Relaxed surfaces of AlCdMnF7 (P21/m)

Miller indices refer to the conventional cell with roughly a = 7.3 Å, b = 7.1 Å, c = 6.1 Å, beta = 121.0°. A slab's termination, or an adsorbate's site, needn't be the most stable one. Unless it was free, the lattice is the bulk crystal's, which may come from another functional.

A (021) slab (8 Al, 8 Cd, 56 F and 8 Mn atoms), relaxed in r2SCAN+U:
80
Lattice="7.3167 0 0 -1.0399 12.8061 0 0 0 26.0014" pbc="T T F"
F 6.985 0.477 7.373
F 0.715 3.168 7.468
F 1.587 8.748 7.782
F 3.786 10.011 7.907
F 4.186 0.003 7.993
F 0.007 6.316 7.978
F 5.632 2.568 8.167
F 4.649 7.735 8.264
Al -0.067 1.868 8.447
Mn 4.815 11.81 8.418
Mn 1.167 4.857 8.632
Cd -0.506 8.298 8.564
Al 3.121 8.516 8.552
Cd 3.609 1.901 8.72
F 1.546 1.297 8.924
F 6.249 10.368 9.169
F 2.924 3.997 9.276
F 2.465 6.983 9.302
F 6.519 0.778 9.755
F 0.125 3.207 9.849
F 3.042 9.155 10.193
F 3.984 11.616 10.517
F 0.725 5.477 10.721
F 0.189 8.406 10.677
F 4.093 1.891 10.924
F 5.663 4.578 10.995
F 1.6 10.988 11.172
Mn 1.74 7.276 11.421
Cd -0.504 10.447 11.441
Al -0.054 3.987 11.47
Cd 3.606 4.02 11.494
Mn 5.587 0.662 11.629
Al 3.208 10.361 11.569
F 4.809 9.675 11.887
F 1.552 3.436 11.95
F 6.517 2.536 12.269
F 3.13 6.089 12.298
F 6.163 12.39 12.339
F 2.432 9.076 12.611
F 3.372 11.525 12.929
F -0.236 4.827 13.072
F 0.705 7.276 13.389
F 4.975 1.01 13.731
F 4.289 3.962 13.661
F 0.006 10.264 13.701
F 2.624 0.11 14.051
F 5.644 6.678 14.113
Mn 5.906 2.885 14.37
Al -0.072 5.992 14.431
Cd -0.47 12.333 14.506
Al 3.191 12.366 14.53
Cd 3.64 5.906 14.558
Mn 1.396 9.077 14.578
F 1.536 5.365 14.83
F 4.789 11.774 15.006
F 0.083 1.655 15.076
F 2.947 7.946 15.323
F 2.411 10.875 15.28
F 6.469 4.737 15.483
F 0.094 7.199 15.807
F 4.051 0.339 16.151
F 4.975 2.768 16.245
F 0.671 9.369 16.699
F 0.212 12.356 16.724
F 4.204 5.985 16.831
F 2.631 2.25 17.076
Cd 0.567 1.646 17.279
Al 0.015 7.837 17.448
Cd 3.642 8.055 17.435
Mn 1.969 11.495 17.367
Al 4.244 1.679 17.554
Mn 5.638 4.543 17.582
F 5.804 8.617 17.738
F 5.861 0.978 17.834
F -0.01 3.543 18.008
F 3.129 10.037 18.022
F 6.667 6.342 18.093
F 1.549 7.605 18.218
F 3.462 0.378 18.532
F 4.508 3.07 18.628

A (021) slab (8 Al, 8 Cd, 56 F and 8 Mn atoms), relaxed in r2SCAN+U with the first 32 atoms held:
80
Lattice="7.3167 0 0 -1.0399 12.8061 0 0 0 26.4677" pbc="T T F"
F 4.148 5.849 11.021
F 5.716 8.486 11.23
F 2.577 2.241 11.464
Mn 1.734 11.277 11.676
Cd 0.52 1.559 11.752
Al 4.178 1.559 11.752
Mn 5.583 4.647 11.828
Al 0 7.962 11.752
Cd 3.658 7.962 11.752
F 5.779 0.877 12.04
F 1.601 7.437 12.274
F 6.572 6.479 12.524
F 3.169 10.075 12.483
F -0.154 3.568 12.553
F 3.433 0.283 12.832
F 4.431 2.728 13.117
F -0.253 8.784 13.35
F 0.745 11.228 13.636
F 4.923 5.032 13.943
F 4.332 7.944 13.915
F 1.009 1.436 13.985
F 2.577 4.074 14.194
F 5.716 10.634 14.428
Mn 5.912 6.864 14.639
Cd 0.52 3.549 14.716
Al 4.178 3.549 14.716
Al 0 9.952 14.716
Cd 3.658 9.952 14.716
Mn 2.444 0.234 14.792
F 1.601 9.271 15.004
F 5.779 3.025 15.238
F 0.031 5.663 15.447
F 2.881 10.95 7.455
F 4.878 0.902 7.839
F 0.762 7.568 7.893
F 4.312 4.002 8.088
F 5.784 6.471 8.057
F 0.044 10.352 8.198
F 2.494 0.114 8.314
F 1.531 5.301 8.462
Mn 1.74 9.37 8.493
Al 3.081 12.28 8.635
Al 0.042 6.17 8.731
Mn 5.582 2.634 8.75
Cd 3.695 5.91 8.803
Cd -0.542 12.27 8.909
F 4.709 11.75 9.105
F 3.071 7.938 9.433
F -0.118 1.613 9.467
F 6.63 4.698 9.555
F 2.417 10.969 9.783
F 4.042 0.52 10.272
F 0.196 6.96 10.262
F 4.922 2.918 10.731
F 0.76 9.398 10.99
F 0.118 12.376 11.039
F 3.021 11.941 15.428
F 3.419 2.113 15.477
F 6.573 8.593 15.737
F 3.983 4.551 16.206
F 0.137 10.991 16.195
F 1.761 0.542 16.684
F 4.865 6.814 16.913
F 1.107 3.574 17.034
F 4.296 9.898 17
F 5.745 12.568 17.362
Cd 3.68 12.048 17.559
Al 4.136 5.341 17.737
Cd 0.483 5.601 17.665
Mn 5.913 8.877 17.717
Al 0.057 12.038 17.832
Mn 2.437 2.141 17.975
F 2.647 6.211 18.005
F 1.684 11.397 18.153
F 4.134 1.159 18.269
F 5.711 5.04 18.41
F -0.134 7.509 18.379
F 3.416 3.943 18.575
F -0.7 10.609 18.628
F 1.297 0.561 19.013

A (001) slab (4 Al, 4 Cd, 28 F and 4 Mn atoms), relaxed in r2SCAN+U with the first 14 atoms held:
40
Lattice="7.1401 0 0 0 7.3167 0 0 0 24.6966" pbc="T T F"
Mn 1.785 4.543 11.058
Mn 5.355 4.872 11.331
F 0.185 5.532 12.191
F 3.385 5.532 12.191
F 1.785 3.108 12.505
F 5.355 3.292 12.631
F 3.711 0.561 13.126
F 6.999 0.561 13.126
F 5.355 6.024 13.643
Cd 0 2.618 13.852
Cd 3.57 2.618 13.852
Al 0 6.277 13.852
Al 3.57 6.277 13.852
F 1.785 6.529 14.061
F 1.785 6.527 6.826
F 5.355 6.632 6.929
F 0.046 3.929 7.691
F 3.524 3.929 7.691
Cd 0.017 6.226 7.951
Cd 3.553 6.226 7.951
F 0.192 1.059 8.742
F 3.378 1.059 8.742
F 5.355 2.552 8.799
Al 3.582 2.733 8.888
Al 7.128 2.733 8.888
F 1.785 2.903 9.24
F 1.785 5.751 9.47
F 5.355 5.808 9.562
F 3.759 3.571 10.431
F 6.951 3.571 10.431
F 0.139 4.666 14.58
F 3.431 4.666 14.58
F 1.785 2.023 15.149
F 5.355 2.174 15.221
F 3.788 6.997 15.503
F 6.922 6.997 15.503
Mn 1.785 0.649 16.622
Mn 5.355 0.706 16.64
F 0.037 1.011 17.573
F 3.533 1.011 17.573

A (10-1) slab (4 Al, 4 Cd, 28 F and 4 Mn atoms), relaxed in r2SCAN+U with the first 18 atoms held:
40
Lattice="6.7611 0 0 0 7.1401 0 0 0 25.0819" pbc="T T F"
F 3.139 1.785 10.428
Mn 1.114 1.785 10.662
F 3.124 5.355 10.651
Cd 4.5 0 10.876
Cd 4.5 3.57 10.876
F 5.877 1.785 11.101
Mn 1.125 5.355 11.09
F 5.862 5.355 11.324
F 1.394 0.185 12.14
F 1.394 3.385 12.14
F 3.8 0.141 12.942
F 3.8 3.429 12.942
F 2.231 5.355 13.424
Al 2.239 0 13.752
Al 2.239 3.57 13.752
F 2.248 1.785 14.08
F 0.679 3.711 14.562
F 0.679 6.999 14.562
F 0.435 0.222 6.559
F 0.435 3.348 6.559
F 6.606 5.355 8.025
Al 6.698 3.576 8.098
Al 6.698 7.134 8.098
F 0.214 1.785 8.56
F 5.105 0.083 8.762
F 5.105 3.487 8.762
F 0.94 3.793 9.588
F 0.94 6.917 9.588
F 3.036 3.777 15.374
F 3.036 6.933 15.374
F 5.421 1.785 16.4
F 5.42 5.355 16.523
Cd 6.714 3.58 16.567
Cd 6.714 7.13 16.567
Mn 3.348 1.785 16.818
Mn 3.331 5.355 16.913
F 1.241 1.785 17.061
F 1.208 5.355 17.211
F 3.683 0.042 17.841
F 3.683 3.528 17.841

A (101) slab (8 Al, 8 Cd, 56 F and 8 Mn atoms), relaxed in r2SCAN+U:
80
Lattice="7.1401 0 0 0 11.7287 0 0 0 27.6437" pbc="T T F"
F 1.045 11.456 6.101
F 5.104 8.745 7.664
F 1.558 9.422 7.709
Al 1.156 11.197 7.722
F 4.45 1.877 7.961
F 0.776 1.363 8.084
F 2.624 11.54 8.583
F 6.936 10.873 8.728
Mn 6.16 2.204 8.819
Mn 2.653 1.994 8.866
Cd 6.841 8.572 8.917
Cd 3.384 8.658 8.865
F 7.086 6.402 9.053
F 3.439 6.472 9.117
F 0.151 3.833 9.273
F 3.147 3.93 9.25
F 5.26 5.069 10.218
F 1.619 8.537 10.215
Al 3.479 5.247 10.399
Al 7.04 5.236 10.394
F 5.125 8.831 10.38
F 5.464 1.835 10.709
F 1.683 5.544 10.702
F 1.894 1.771 10.766
F 3.685 6.639 11.625
F 6.832 6.678 11.555
F 3.501 4.101 11.763
F 7.046 4.121 11.779
Mn 1.711 7.56 12.047
Cd 0.059 1.984 12.188
Cd 3.653 1.981 12.205
Mn 5.263 8.015 12.23
F 3.61 11.525 12.436
F 7.032 11.53 12.442
F 0.167 8.987 12.687
F 3.275 9.001 12.683
F 1.813 1.964 13.556
F 5.385 2.142 13.604
F 5.305 10.088 13.648
Al 3.518 10.416 13.813
Al 7.088 10.41 13.812
F 1.815 6.955 14.023
F 1.735 10.737 13.977
F 5.383 7.132 14.071
F 3.737 0.11 14.939
F 6.845 0.095 14.943
F 0.04 9.3 15.189
F 3.462 9.295 15.184
Mn 1.693 1.082 15.397
Cd 0.083 7.116 15.422
Cd 3.629 7.113 15.44
Mn 5.281 1.536 15.58
F 3.476 4.976 15.846
F 7.071 4.995 15.862
F 0.115 2.457 16.001
F 3.262 2.418 16.071
F 5.253 3.553 16.924
F 1.894 7.262 16.918
F 5.464 7.327 16.861
F 1.555 0.265 17.247
Al 7.049 3.85 17.227
Al 3.469 3.861 17.231
F 5.189 0.56 17.412
F 1.69 4.028 17.408
F 6.717 5.167 18.375
F 3.721 5.264 18.353
F 7.009 2.625 18.508
F 3.516 2.696 18.573
Cd 3.271 0.525 18.711
Cd 6.954 0.44 18.763
Mn 2.59 6.893 18.808
Mn 6.223 7.103 18.761
F 3.366 9.953 18.899
F 6.194 9.285 19.044
F 4.346 7.733 19.543
F 0.88 7.219 19.666
Al 4.726 9.629 19.906
F 5.128 11.404 19.919
F 1.534 0.353 19.963
F 4.615 9.369 21.526
